Relaxed structures from a DFT study of Br on Se's site in free-standing monolayer 2H-WSe2

They can include metastable forms and reference structures, such as a clean host or a free molecule. Learned potentials proposed many of the starting structures, and made any amorphous part.

A slab (BrSe71W36, charge -1, net moment 2 μB), relaxed in HSE06:
108
Lattice="19.7233 0 0 -9.8616 17.0809 0 0 0 19" pbc="T T F"
Se 0.001 1.874 7.573
Se 6.57 1.897 7.628
Se 9.862 1.898 7.634
Se 13.153 1.897 7.627
Se 4.93 4.743 7.639
Se 8.217 4.74 7.634
Se 11.506 4.74 7.634
Se 14.793 4.744 7.638
Se -3.28 7.581 7.632
Se 0 7.572 7.638
Se 3.28 7.58 7.633
Se 6.572 7.586 7.628
Se 9.862 7.586 7.625
Se 13.151 7.587 7.628
Se -4.926 10.432 7.622
Se -1.641 10.433 7.628
Se 1.642 10.433 7.628
Se 4.926 10.432 7.622
Se 8.215 10.433 7.614
Se 11.509 10.433 7.614
Se -6.565 13.279 7.609
Se -3.286 13.288 7.622
Se 0 13.286 7.625
Se 3.286 13.288 7.622
Se 6.565 13.279 7.609
Se 9.862 13.279 7.6
Se -8.193 16.117 7.575
Se -4.938 16.149 7.626
Se -1.646 16.136 7.631
Se 1.646 16.136 7.631
Se 4.939 16.15 7.626
Se 8.194 16.118 7.575
Se 3.231 1.948 7.689
Se 16.493 1.95 7.689
Se -1.642 4.709 7.673
Se 1.641 4.707 7.675
W 9.863 17.051 9.184
W 3.269 0.002 9.285
W 6.57 0.003 9.292
W 9.862 -0.001 9.292
W 13.153 0.004 9.292
W 16.455 0.003 9.285
W -1.504 2.828 9.348
W 1.507 2.825 9.35
W 8.214 2.84 9.295
W 11.509 2.84 9.295
W 4.957 2.857 9.304
W 14.765 2.858 9.303
W -0.001 5.692 9.318
W 3.304 5.698 9.307
W 6.576 5.693 9.295
W 9.862 5.692 9.291
W 13.147 5.694 9.294
W 16.419 5.698 9.306
W -4.926 8.538 9.287
W -1.641 8.538 9.294
W 1.642 8.538 9.294
W 4.926 8.538 9.288
W 8.219 8.541 9.282
W 11.505 8.541 9.282
W -6.573 11.387 9.275
W -3.287 11.389 9.283
W 0 11.389 9.286
W 3.288 11.389 9.283
W 6.574 11.387 9.275
W 9.862 11.385 9.269
W -8.215 14.23 9.257
W -4.933 14.239 9.278
W -1.643 14.234 9.286
W 1.644 14.234 9.286
W 4.934 14.239 9.278
W 8.216 14.23 9.257
Se 3.268 1.91 10.943
Se 16.457 1.912 10.941
Se 6.577 7.597 10.948
Se 9.862 7.595 10.945
Se 13.146 7.597 10.948
Se -4.933 10.442 10.941
Se -1.645 10.443 10.947
Se 1.645 10.443 10.947
Se 4.934 10.442 10.942
Se 8.22 10.444 10.936
Se 11.503 10.444 10.936
Se -6.582 13.29 10.932
Se -3.293 13.289 10.942
Se 0 13.286 10.947
Se 3.294 13.289 10.942
Se 6.583 13.291 10.932
Se 9.862 13.289 10.919
Se -8.249 16.14 10.915
Se -4.947 16.135 10.944
Se -1.647 16.129 10.95
Se 1.647 16.13 10.95
Se 4.948 16.136 10.943
Se 8.25 16.14 10.915
Se 6.58 1.89 10.968
Se 9.862 1.896 10.954
Se 13.144 1.89 10.968
Se 4.941 4.748 10.966
Se 8.221 4.744 10.953
Se 11.502 4.744 10.953
Se 14.782 4.748 10.965
Se -1.654 4.769 10.984
Se 1.653 4.768 10.983
Se -3.287 7.599 10.959
Se 0 7.596 10.965
Se 3.287 7.599 10.959
Br 0.003 2.024 11.427

A slab (BrSe71W36, charge -1), relaxed in HSE06:
108
Lattice="19.7233 0 0 -9.8616 17.0809 0 0 0 19" pbc="T T F"
Se -0.001 1.914 7.461
Se 9.862 13.273 7.547
Se -8.222 16.125 7.522
Se 8.223 16.125 7.523
Se 3.222 1.942 7.633
Se 6.554 1.905 7.589
Se 9.862 1.901 7.583
Se 13.169 1.905 7.589
Se 16.502 1.942 7.632
Se 4.932 4.745 7.586
Se 8.216 4.742 7.587
Se 11.507 4.742 7.587
Se 14.791 4.745 7.586
Se -3.278 7.581 7.583
Se 0 7.559 7.594
Se 3.279 7.581 7.583
Se 6.571 7.587 7.584
Se 9.862 7.586 7.577
Se 13.153 7.587 7.584
Se -4.927 10.433 7.572
Se -1.641 10.427 7.582
Se 1.641 10.427 7.582
Se 4.928 10.433 7.572
Se 8.215 10.431 7.566
Se 11.509 10.431 7.566
Se -6.57 13.282 7.554
Se -3.286 13.286 7.569
Se 0 13.284 7.572
Se 3.287 13.286 7.569
Se 6.57 13.282 7.554
Se -4.941 16.146 7.564
Se -1.647 16.138 7.578
Se 1.648 16.138 7.578
Se 4.941 16.146 7.564
Se -1.636 4.665 7.676
Se 1.637 4.664 7.677
W 0.002 0.067 9.108
W 6.561 -0.001 9.238
W 9.862 0.002 9.239
W 13.162 -0.001 9.238
W 8.214 2.842 9.246
W 11.51 2.842 9.246
W 6.573 5.691 9.249
W 9.862 5.693 9.244
W 13.151 5.691 9.249
W -4.924 8.542 9.241
W -1.637 8.531 9.25
W 1.638 8.531 9.25
W 4.924 8.542 9.241
W 8.219 8.541 9.236
W 11.505 8.541 9.236
W -6.574 11.391 9.225
W -3.289 11.388 9.232
W 0 11.389 9.236
W 3.29 11.388 9.232
W 6.575 11.392 9.225
W 9.862 11.385 9.219
W -4.937 14.24 9.221
W -1.644 14.234 9.232
W 1.645 14.234 9.232
W 4.938 14.24 9.221
W 8.224 14.232 9.201
W 11.499 14.232 9.201
W -6.601 17.072 9.219
W 6.601 17.073 9.22
W -1.481 2.729 9.326
W 1.48 2.727 9.326
W 4.934 2.874 9.262
W 14.79 2.874 9.262
W 0 5.695 9.288
W 3.323 5.702 9.259
W 16.401 5.702 9.259
Se -8.278 16.168 10.847
Se 8.279 16.169 10.846
Se 3.267 1.877 10.909
Se 6.567 1.89 10.908
Se 9.862 1.894 10.904
Se 13.156 1.89 10.908
Se 16.456 1.877 10.909
Se -1.663 4.738 10.914
Se 1.664 4.737 10.914
Se 8.22 4.743 10.906
Se 11.503 4.743 10.906
Se 4.942 4.752 10.929
Se 14.782 4.752 10.929
Se -3.289 7.6 10.916
Se 0 7.598 10.93
Se 3.289 7.6 10.917
Se 6.576 7.599 10.9
Se 9.862 7.596 10.9
Se 13.147 7.599 10.9
Se -4.935 10.447 10.893
Se -1.645 10.443 10.896
Se 1.646 10.443 10.896
Se 4.936 10.447 10.893
Se 8.22 10.447 10.887
Se 11.504 10.447 10.887
Se -6.588 13.301 10.879
Se -3.296 13.291 10.887
Se 0 13.288 10.894
Se 3.297 13.291 10.887
Se 6.589 13.301 10.879
Se 9.862 13.292 10.867
Se -4.958 16.133 10.886
Se -1.65 16.13 10.895
Se 1.65 16.13 10.895
Se 4.959 16.133 10.886
Br -0.002 2.176 11.539

A slab (BrSe71W36, charge -2, net moment 1 μB), relaxed in HSE06:
108
Lattice="19.7233 0 0 -9.8616 17.0809 0 0 0 19" pbc="T T F"
Se -0.031 1.914 7.383
Se 9.851 1.895 7.549
Se 13.138 1.888 7.529
Se 16.409 1.883 7.475
Se 11.5 4.742 7.539
Se 14.785 4.748 7.513
Se -1.645 4.776 7.475
Se -3.285 7.605 7.528
Se 0.015 7.574 7.543
Se 13.148 7.597 7.539
Se -4.934 10.448 7.55
Se -1.641 10.441 7.547
Se 1.642 16.128 7.547
Se 4.954 16.127 7.544
Se 6.558 1.893 7.555
Se 1.666 4.633 7.64
Se 8.215 4.742 7.558
Se 4.941 4.753 7.562
Se 3.284 7.584 7.551
Se 6.571 7.596 7.563
Se 9.858 7.593 7.553
Se 1.645 10.434 7.559
Se 4.93 10.438 7.561
Se 8.211 10.438 7.563
Se 11.505 10.441 7.559
Se -6.58 13.301 7.556
Se -3.3 13.297 7.562
Se -0.003 13.287 7.552
Se 3.292 13.286 7.559
Se 6.579 13.291 7.552
Se 9.859 13.27 7.564
Se -1.661 16.135 7.562
Se -4.974 16.156 7.576
Se 8.325 16.167 7.642
Se 3.214 1.946 7.652
Se -8.298 16.169 7.653
W -1.632 2.841 9.054
W 6.557 0.003 9.228
W 9.862 -0.001 9.21
W 16.447 0.022 9.195
W 8.211 2.837 9.216
W 11.508 2.842 9.199
W 14.794 2.848 9.167
W 4.971 2.883 9.236
W -0.014 5.672 9.194
W 3.331 5.713 9.231
W 6.579 5.699 9.222
W 9.867 5.692 9.209
W 13.152 5.691 9.189
W 16.435 5.692 9.167
W -4.926 8.54 9.199
W -1.637 8.534 9.197
W 1.643 8.529 9.215
W 4.918 8.542 9.222
W 8.218 8.539 9.219
W 11.509 8.535 9.21
W -6.57 11.397 9.217
W -3.287 11.386 9.21
W -0.002 11.388 9.212
W 3.286 11.387 9.218
W 6.566 11.396 9.223
W 9.858 11.379 9.223
W -4.943 14.246 9.228
W -1.645 14.234 9.216
W 1.641 14.234 9.212
W 4.94 14.239 9.217
W 8.223 14.184 9.233
W 11.493 14.179 9.237
W 3.296 17.077 9.198
W 3.271 0.008 9.264
W 0.033 0.281 9.302
W 1.418 2.677 9.301
Se 13.171 1.9 10.849
Se 16.495 1.931 10.811
Se -1.643 4.677 10.81
Se 14.805 4.737 10.834
Se -3.278 7.57 10.848
Se 3.289 1.932 10.899
Se 6.579 1.895 10.898
Se 9.869 1.898 10.867
Se 1.637 4.701 10.855
Se 8.228 4.743 10.874
Se 11.519 4.74 10.859
Se 4.948 4.76 10.898
Se -0.007 7.561 10.861
Se 3.278 7.596 10.896
Se 6.574 7.598 10.88
Se 9.868 7.587 10.872
Se 13.159 7.581 10.859
Se -4.927 10.43 10.867
Se -1.643 10.426 10.865
Se 1.637 10.433 10.873
Se 4.926 10.44 10.881
Se 8.212 10.433 10.881
Se 11.511 10.428 10.875
Se -6.57 13.281 10.899
Se -3.289 13.284 10.874
Se 0 13.284 10.874
Se 3.288 13.292 10.873
Se 6.565 13.288 10.897
Se 9.856 13.26 10.899
Se -8.247 16.112 10.899
Se -4.943 16.138 10.904
Se -1.644 16.133 10.874
Se 1.653 16.137 10.865
Se 4.954 16.152 10.862
Se 8.252 16.158 10.856
Br 0.175 1.795 11.617

A slab (BrSe71W36, charge +1), relaxed in HSE06:
108
Lattice="19.7233 0 0 -9.8616 17.0809 0 0 0 19" pbc="T T F"
Se 3.282 1.91 7.815
Se 6.573 1.902 7.802
Se 9.862 1.9 7.799
Se 13.151 1.902 7.802
Se 16.442 1.91 7.815
Se -1.65 4.736 7.815
Se 1.651 4.736 7.815
Se 4.931 4.746 7.808
Se 8.218 4.747 7.798
Se 11.505 4.747 7.798
Se 14.792 4.746 7.808
Se -3.289 7.59 7.802
Se 0 7.582 7.809
Se 3.289 7.59 7.802
Se 6.576 7.592 7.798
Se 9.862 7.592 7.797
Se 13.148 7.592 7.798
Se -4.932 10.439 7.798
Se -1.644 10.436 7.798
Se 1.644 10.436 7.798
Se 4.932 10.439 7.798
Se 8.219 10.439 7.798
Se 11.504 10.439 7.798
Se -6.578 13.286 7.803
Se -3.29 13.288 7.799
Se 0 13.286 7.798
Se 3.291 13.288 7.799
Se 6.578 13.286 7.803
Se 9.862 13.286 7.808
Se -8.231 16.132 7.815
Se -4.941 16.139 7.81
Se -1.646 16.135 7.799
Se 1.647 16.135 7.799
Se 4.941 16.139 7.81
Se 8.231 16.132 7.815
Se 0 1.899 7.859
W 3.274 0.009 9.477
W 6.574 0.004 9.464
W 9.862 0.001 9.46
W 13.15 0.004 9.464
W 16.449 0.009 9.477
W 4.935 2.849 9.474
W 14.788 2.849 9.474
W 1.668 2.862 9.487
W 8.219 2.85 9.462
W 11.505 2.85 9.462
W 18.056 2.862 9.487
W -3.29 5.698 9.473
W 0 5.681 9.476
W 3.29 5.698 9.473
W 6.578 5.697 9.464
W 9.862 5.695 9.46
W 13.146 5.697 9.464
W -1.646 8.54 9.464
W 1.646 8.54 9.464
W 4.933 8.541 9.462
W 8.219 8.541 9.46
W 11.505 8.541 9.46
W 14.79 8.541 9.462
W -3.288 11.388 9.46
W 0 11.387 9.459
W 3.288 11.388 9.46
W 6.576 11.386 9.462
W 9.862 11.384 9.464
W 13.147 11.386 9.462
W -8.217 14.231 9.474
W -4.934 14.234 9.465
W -1.645 14.236 9.459
W 1.645 14.236 9.459
W 4.934 14.234 9.465
W 8.217 14.231 9.474
W 9.862 17.055 9.488
Se 3.31 1.9 11.145
Se 6.585 1.899 11.129
Se 9.862 1.899 11.123
Se 13.139 1.899 11.129
Se 16.414 1.9 11.145
Se 8.222 4.747 11.125
Se 11.502 4.747 11.125
Se -1.655 4.766 11.144
Se 1.656 4.766 11.144
Se 4.941 4.752 11.132
Se 14.782 4.752 11.132
Se -3.292 7.602 11.129
Se 0 7.595 11.127
Se 3.292 7.602 11.129
Se 6.578 7.595 11.125
Se 9.862 7.592 11.123
Se 13.146 7.595 11.125
Se -4.931 10.439 11.123
Se -1.643 10.441 11.123
Se 1.644 10.441 11.123
Se 4.931 10.439 11.123
Se 8.218 10.435 11.125
Se 11.506 10.435 11.125
Se -6.569 13.277 11.129
Se -3.286 13.286 11.123
Se 0 13.286 11.12
Se 3.286 13.286 11.123
Se 6.569 13.277 11.129
Se 9.862 13.274 11.133
Se -8.207 16.113 11.145
Se -4.93 16.132 11.127
Se -1.642 16.132 11.123
Se 1.642 16.132 11.123
Se 4.93 16.132 11.127
Se 8.208 16.113 11.145
Br 0 1.899 11.203

A slab (BrSe71W36, net moment 1 μB), relaxed in HSE06:
108
Lattice="19.7233 0 0 -9.8616 17.0809 0 0 0 19" pbc="T T F"
Se 6.568 1.9 7.744
Se 9.861 1.898 7.738
Se 13.155 1.9 7.744
Se 4.927 4.741 7.746
Se 8.216 4.742 7.736
Se 11.507 4.742 7.736
Se 14.796 4.741 7.746
Se -3.284 7.584 7.737
Se 0 7.575 7.746
Se 3.284 7.584 7.737
Se 6.572 7.585 7.73
Se 9.861 7.585 7.727
Se 13.151 7.585 7.73
Se -4.926 10.432 7.724
Se -1.641 10.432 7.731
Se 1.641 10.432 7.731
Se 4.926 10.432 7.724
Se 8.215 10.43 7.717
Se 11.508 10.43 7.717
Se -6.563 13.274 7.712
Se -3.283 13.284 7.726
Se 0 13.284 7.73
Se 3.283 13.284 7.726
Se 6.563 13.274 7.712
Se 9.861 13.278 7.71
Se -8.183 16.11 7.682
Se -4.931 16.14 7.735
Se -1.644 16.134 7.734
Se 1.643 16.134 7.734
Se 4.93 16.14 7.735
Se 8.182 16.11 7.682
Se 0 1.897 7.798
Se 3.27 1.918 7.762
Se 16.453 1.918 7.762
Se -1.644 4.723 7.768
Se 1.644 4.723 7.768
W 9.861 16.994 9.299
W 3.28 0.005 9.396
W 16.443 0.005 9.396
W 4.931 2.849 9.415
W 8.218 2.847 9.4
W 11.505 2.847 9.4
W 14.792 2.849 9.415
W -3.292 5.699 9.411
W 0 5.687 9.424
W 3.291 5.699 9.411
W 6.575 5.694 9.399
W 9.861 5.692 9.394
W 13.148 5.694 9.399
W -4.931 8.54 9.391
W -1.644 8.539 9.399
W 1.644 8.539 9.399
W 4.931 8.54 9.391
W 8.218 8.539 9.385
W 11.505 8.539 9.385
W -6.574 11.383 9.38
W -3.286 11.386 9.388
W 0 11.385 9.391
W 3.286 11.386 9.388
W 6.573 11.383 9.38
W 9.861 11.38 9.373
W -8.207 14.227 9.365
W -4.932 14.229 9.384
W -1.644 14.233 9.392
W 1.644 14.233 9.392
W 4.931 14.229 9.384
W 8.207 14.227 9.365
W -3.286 17.079 9.399
W 0 17.079 9.398
W 3.286 17.079 9.399
W -1.649 2.857 9.453
W 1.649 2.857 9.453
Se 9.862 7.595 11.049
Se -4.934 10.441 11.048
Se 4.934 10.441 11.048
Se 8.221 10.44 11.041
Se 11.502 10.44 11.041
Se -6.58 13.282 11.04
Se -3.291 13.283 11.049
Se 3.29 13.283 11.049
Se 6.579 13.282 11.04
Se 9.861 13.284 11.022
Se -8.238 16.125 11.03
Se 8.238 16.125 11.03
Se 3.307 1.884 11.081
Se 6.581 1.893 11.065
Se 9.861 1.896 11.06
Se 13.142 1.893 11.065
Se 16.416 1.884 11.081
Se 8.221 4.746 11.059
Se 11.502 4.746 11.059
Se -1.661 4.775 11.088
Se 1.661 4.775 11.088
Se 4.939 4.751 11.071
Se 14.784 4.751 11.071
Se -3.293 7.604 11.062
Se 0 7.601 11.067
Se 3.293 7.604 11.062
Se 6.578 7.597 11.053
Se 13.145 7.597 11.053
Se -1.645 10.442 11.054
Se 1.645 10.442 11.054
Se 0 13.283 11.053
Se -4.937 16.124 11.051
Se -1.643 16.127 11.059
Se 1.643 16.127 11.059
Se 4.936 16.124 11.051
Br 0 2.055 11.318

A slab (BrSe71W36, net moment 1 μB), relaxed in HSE06:
108
Lattice="19.7233 0 0 -9.8616 17.0809 0 0 0 19" pbc="T T F"
Se 6.568 1.898 7.735
Se 9.854 1.897 7.722
Se 13.134 1.893 7.709
Se 16.4 1.878 7.679
Se 4.926 4.743 7.744
Se 8.212 4.746 7.728
Se 11.497 4.746 7.714
Se 14.786 4.748 7.707
Se -1.644 4.786 7.679
Se -3.291 7.607 7.709
Se 0.008 7.587 7.733
Se 3.287 7.584 7.742
Se 6.571 7.591 7.734
Se 9.857 7.594 7.724
Se 13.144 7.598 7.714
Se -4.933 10.446 7.722
Se -1.642 10.442 7.723
Se 1.646 10.437 7.732
Se 4.931 10.438 7.736
Se 8.217 10.441 7.734
Se 11.501 10.443 7.728
Se -6.578 13.291 7.735
Se -3.291 13.29 7.729
Se 0 13.285 7.728
Se 3.289 13.284 7.732
Se 6.58 13.289 7.742
Se 9.861 13.29 7.744
Se -4.944 16.14 7.744
Se -1.65 16.133 7.729
Se 1.641 16.129 7.723
Se 4.938 16.127 7.733
Se 0.001 1.897 7.797
Se 3.27 1.908 7.767
Se 1.654 4.718 7.761
Se -8.236 16.142 7.767
Se 8.246 16.136 7.761
W 18.005 2.89 9.296
W 3.282 0.003 9.422
W 6.574 0.001 9.397
W 9.86 0 9.385
W 13.145 0.003 9.381
W 16.444 0.003 9.394
W 4.938 2.848 9.409
W 8.218 2.847 9.389
W 11.502 2.848 9.377
W 14.781 2.841 9.362
W -3.287 5.706 9.362
W 0.001 5.685 9.394
W 3.29 5.692 9.413
W 6.575 5.694 9.397
W 9.86 5.694 9.383
W 13.143 5.697 9.37
W -4.933 8.543 9.377
W -1.648 8.542 9.382
W 1.643 8.542 9.397
W 4.931 8.54 9.398
W 8.217 8.541 9.392
W 11.504 8.541 9.383
W -6.575 11.387 9.389
W -3.288 11.389 9.385
W -0.001 11.387 9.389
W 3.286 11.388 9.396
W 6.575 11.387 9.398
W 9.861 11.386 9.397
W -8.215 14.227 9.409
W -4.932 14.234 9.397
W -1.645 14.235 9.389
W 1.643 14.235 9.389
W 4.929 14.233 9.397
W 8.221 14.232 9.413
W 1.655 2.845 9.452
W -9.854 17.072 9.452
Se 9.867 1.899 11.045
Se 13.149 1.904 11.038
Se 16.441 1.919 11.027
Se -1.659 4.73 11.027
Se 11.509 4.746 11.039
Se 14.792 4.745 11.019
Se -3.292 7.588 11.038
Se -0.009 7.59 11.048
Se 9.865 7.59 11.047
Se 13.15 7.588 11.039
Se -4.929 10.434 11.045
Se -1.646 10.436 11.047
Se 1.644 16.136 11.047
Se 4.927 16.141 11.048
Se 3.323 1.897 11.086
Se 6.589 1.896 11.06
Se 4.941 4.749 11.069
Se 8.225 4.745 11.051
Se 1.641 4.768 11.079
Se 3.287 7.6 11.063
Se 6.578 7.593 11.057
Se 1.639 10.441 11.056
Se 4.929 10.439 11.058
Se 8.218 10.435 11.057
Se 11.509 10.432 11.051
Se -6.566 13.273 11.06
Se -3.284 13.282 11.052
Se -0.001 13.286 11.05
Se 3.283 13.287 11.056
Se 6.567 13.281 11.063
Se 9.863 13.274 11.07
Se -8.199 16.101 11.086
Se -4.922 16.127 11.066
Se -1.639 16.131 11.052
Se 8.196 16.122 11.079
Br 0.14 1.817 11.321

A slab (BrSe71W36, charge -1), relaxed in HSE06:
108
Lattice="19.7233 0 0 -9.8616 17.0809 0 0 0 19" pbc="T T F"
Se 0.014 1.89 7.465
Se 16.431 1.905 7.521
Se -1.652 4.745 7.521
Se 14.781 4.751 7.545
Se 6.56 1.896 7.583
Se 9.854 1.898 7.57
Se 13.143 1.896 7.552
Se 1.648 4.666 7.633
Se 4.93 4.746 7.586
Se 8.211 4.744 7.583
Se 11.496 4.746 7.564
Se -3.289 7.597 7.552
Se 0.006 7.576 7.564
Se 3.282 7.571 7.589
Se 6.57 7.592 7.586
Se 9.856 7.595 7.576
Se 13.143 7.599 7.564
Se -4.935 10.444 7.57
Se -1.643 10.439 7.568
Se 1.646 10.432 7.577
Se 4.933 10.437 7.583
Se 8.216 10.442 7.587
Se 11.502 10.445 7.583
Se -6.58 13.299 7.583
Se -3.297 13.294 7.581
Se -0.001 13.286 7.571
Se 3.294 13.286 7.577
Se 6.59 13.3 7.589
Se 9.86 13.285 7.586
Se -4.959 16.148 7.593
Se -1.656 16.136 7.581
Se 1.643 16.131 7.568
Se 4.947 16.134 7.564
Se 8.288 16.167 7.633
Se 3.214 1.931 7.676
Se -8.284 16.179 7.677
W -1.589 2.815 9.107
W 6.562 0 9.249
W 9.863 0.002 9.231
W 13.156 0.003 9.22
W 16.441 0.028 9.219
W 8.216 2.841 9.24
W 11.508 2.845 9.224
W 14.793 2.854 9.199
W -0.022 5.675 9.219
W 6.571 5.694 9.248
W 9.862 5.694 9.234
W 13.146 5.695 9.217
W 16.43 5.69 9.199
W -4.928 8.539 9.224
W -1.642 8.532 9.22
W 1.635 8.53 9.237
W 4.924 8.54 9.245
W 8.217 8.541 9.243
W 11.505 8.54 9.234
W -6.57 11.392 9.24
W -3.288 11.385 9.231
W -0.001 11.387 9.231
W 3.288 11.387 9.239
W 6.572 11.394 9.246
W 9.86 11.39 9.248
W -4.937 14.244 9.249
W -1.643 14.234 9.235
W 1.643 14.235 9.231
W 4.936 14.246 9.237
W 3.289 -0.001 9.288
W -0.022 0.2 9.327
W 1.46 2.766 9.327
W 4.955 2.873 9.259
W 3.311 5.683 9.262
W 8.239 14.219 9.262
W 11.495 14.2 9.259
Se 16.497 1.933 10.846
Se -1.644 4.675 10.846
Se 3.292 1.918 10.915
Se 6.583 1.895 10.915
Se 9.871 1.898 10.892
Se 13.169 1.903 10.877
Se 1.615 4.739 10.909
Se 8.225 4.743 10.899
Se 11.513 4.743 10.886
Se 14.797 4.742 10.865
Se 4.942 4.751 10.929
Se -3.282 7.572 10.877
Se -0.014 7.568 10.885
Se 3.276 7.59 10.908
Se 6.573 7.595 10.905
Se 9.865 7.589 10.898
Se 13.154 7.586 10.886
Se -4.926 10.43 10.892
Se -1.644 10.428 10.886
Se 1.638 10.434 10.894
Se 4.927 10.441 10.904
Se 8.214 10.438 10.906
Se 11.51 10.433 10.899
Se -6.568 13.279 10.916
Se -3.285 13.281 10.895
Se 0.002 13.284 10.893
Se 3.288 13.292 10.894
Se 6.57 13.295 10.908
Se 9.862 13.273 10.929
Se -8.234 16.118 10.915
Se -4.925 16.129 10.93
Se -1.639 16.132 10.895
Se 1.653 16.138 10.886
Se 4.944 16.156 10.885
Se 8.209 16.16 10.909
Br 0.241 1.759 11.535

A slab (BrSe71W36, charge -1, net moment 2 μB), relaxed in HSE06:
108
Lattice="19.7233 0 0 -9.8616 17.0809 0 0 0 19" pbc="T T F"
Se 3.303 1.906 7.708
Se 6.574 1.899 7.729
Se 9.862 1.895 7.721
Se 13.149 1.899 7.729
Se 16.421 1.906 7.708
Se -1.644 4.736 7.745
Se 1.645 4.736 7.745
Se 4.932 4.739 7.724
Se 8.219 4.741 7.717
Se 11.504 4.741 7.717
Se 14.791 4.739 7.725
Se -3.286 7.588 7.716
Se 0 7.579 7.723
Se 3.286 7.588 7.716
Se 6.573 7.587 7.712
Se 9.862 7.589 7.709
Se 13.15 7.587 7.712
Se -4.926 10.437 7.707
Se -1.641 10.434 7.713
Se 1.641 10.434 7.713
Se 4.927 10.437 7.707
Se 8.216 10.437 7.699
Se 11.508 10.437 7.699
Se -6.562 13.281 7.696
Se -3.281 13.285 7.709
Se 0 13.284 7.715
Se 3.281 13.285 7.709
Se 6.563 13.281 7.696
Se 9.862 13.291 7.697
Se -8.183 16.124 7.668
Se -4.927 16.14 7.722
Se -1.641 16.132 7.718
Se 1.641 16.132 7.718
Se 4.927 16.14 7.722
Se 8.183 16.124 7.668
Se 0 1.927 7.806
W -8.202 14.239 9.349
W 8.202 14.239 9.349
W 9.862 16.997 9.292
W 3.287 0.017 9.38
W 16.436 0.017 9.38
W 1.74 2.84 9.412
W 4.928 2.839 9.395
W 8.223 2.848 9.382
W 11.5 2.848 9.382
W 14.795 2.839 9.395
W 17.983 2.84 9.412
W 0 5.7 9.399
W 3.299 5.7 9.384
W 6.58 5.692 9.378
W 9.862 5.694 9.375
W 13.143 5.692 9.378
W 16.424 5.701 9.384
W -4.932 8.543 9.371
W -1.642 8.541 9.378
W 1.642 8.541 9.378
W 4.932 8.543 9.371
W 8.218 8.544 9.366
W 11.506 8.544 9.366
W -6.574 11.388 9.362
W -3.285 11.388 9.37
W 0 11.386 9.374
W 3.286 11.388 9.37
W 6.574 11.388 9.362
W 9.862 11.386 9.355
W -4.927 14.228 9.368
W -1.643 14.233 9.376
W 1.643 14.233 9.376
W 4.927 14.228 9.367
W -3.279 17.077 9.383
W 0 17.077 9.382
W 3.279 17.077 9.383
Se 6.584 1.894 11.045
Se 9.862 1.895 11.044
Se 13.139 1.894 11.045
Se 8.222 4.748 11.04
Se 11.501 4.748 11.04
Se 14.783 4.75 11.046
Se 4.941 4.75 11.046
Se -3.294 7.601 11.038
Se 0 7.601 11.047
Se 3.294 7.602 11.038
Se 6.578 7.597 11.031
Se 9.862 7.598 11.028
Se 13.145 7.597 11.031
Se -4.934 10.443 11.028
Se -1.645 10.441 11.035
Se 1.645 10.441 11.035
Se 4.935 10.443 11.027
Se 8.221 10.445 11.022
Se 11.502 10.445 11.022
Se -6.578 13.287 11.023
Se -3.289 13.283 11.033
Se 0 13.282 11.035
Se 3.289 13.283 11.033
Se 6.579 13.287 11.023
Se 9.862 13.295 11.001
Se -8.235 16.136 11.016
Se -4.933 16.125 11.031
Se -1.641 16.125 11.044
Se 1.642 16.125 11.044
Se 4.933 16.125 11.031
Se 8.235 16.136 11.016
Se 3.326 1.875 11.093
Se 16.397 1.875 11.093
Se -1.669 4.765 11.05
Se 1.67 4.765 11.05
Br 0.001 2.062 11.332
